Relaxed point defects in Ca2BiI (Fd-3m)

Each is one defect in a periodic cell, named by the atoms that it adds and removes. Nearby atoms may have rearranged, and its site needn't be the most stable one. Unless it was free, the lattice is the bulk crystal's, which may come from another functional.

One interstitial H atom (Bi16Ca32HI16, charge +1), relaxed in r2SCAN:
65
Lattice="0 13.2045 0 -13.2045 0 0 0 0 13.2045" pbc="T T T"
Bi -6.612 0.022 0.018
I -9.888 3.315 0.002
Bi -3.295 3.283 0.017
Bi -13.179 6.588 0.018
Bi -9.916 9.905 0.017
I -3.305 9.896 0.008
I -0.003 13.197 0.011
Ca -3.479 0.159 0.199
Ca -6.421 3.135 0.185
Ca -10.067 6.78 0.186
Ca -13.041 9.721 0.199
Ca -6.439 0.185 3.128
Ca -3.46 3.11 3.135
Ca -13.016 6.763 3.127
Ca -10.091 9.742 3.135
I -9.907 0.013 3.329
I -13.19 3.294 3.331
Bi -6.595 3.324 3.322
Ca -6.763 6.438 3.336
Bi -9.877 6.606 3.323
I -3.294 6.577 3.313
I -6.622 9.904 3.312
Bi -0.016 9.882 3.331
Bi -3.32 13.185 3.331
Ca -9.728 3.474 3.479
Ca -3.146 10.055 3.452
Ca -0.192 13.008 3.487
Ca -6.714 3.426 6.42
Ca -9.773 6.483 6.421
Ca -0.253 10.056 6.442
Ca -3.145 12.947 6.442
Bi -6.444 6.758 6.541
I -6.602 0.038 6.622
Bi -9.858 3.341 6.622
I -3.298 3.299 6.611
I -13.161 6.601 6.622
Bi -3.427 9.774 6.584
I -9.902 9.901 6.61
Bi -0.021 13.18 6.621
Ca -10.095 0.194 6.792
Ca -13.005 3.105 6.791
H -7.782 5.43 6.904
Ca -3.264 6.645 6.854
Ca -6.555 9.937 6.854
Ca -3.477 9.724 9.741
Ca -13.028 0.174 9.75
Ca -10.071 3.13 9.762
Ca -6.379 6.821 9.781
Bi -9.898 0.005 9.906
Bi -13.195 3.304 9.906
I -6.578 3.361 9.857
I -9.842 6.625 9.856
Bi -3.278 6.596 9.947
Bi -6.605 9.922 9.946
I -0.009 9.895 9.896
I -3.309 13.195 9.895
Ca -3.115 3.458 10.107
Ca -0.15 6.425 10.116
Ca -9.743 10.085 10.108
Ca -6.777 13.05 10.116
Ca -0.166 3.459 13.039
Ca -9.742 13.035 13.04
Ca -3.094 6.407 13.075
Ca -6.792 10.105 13.073
I -6.596 6.606 13.195
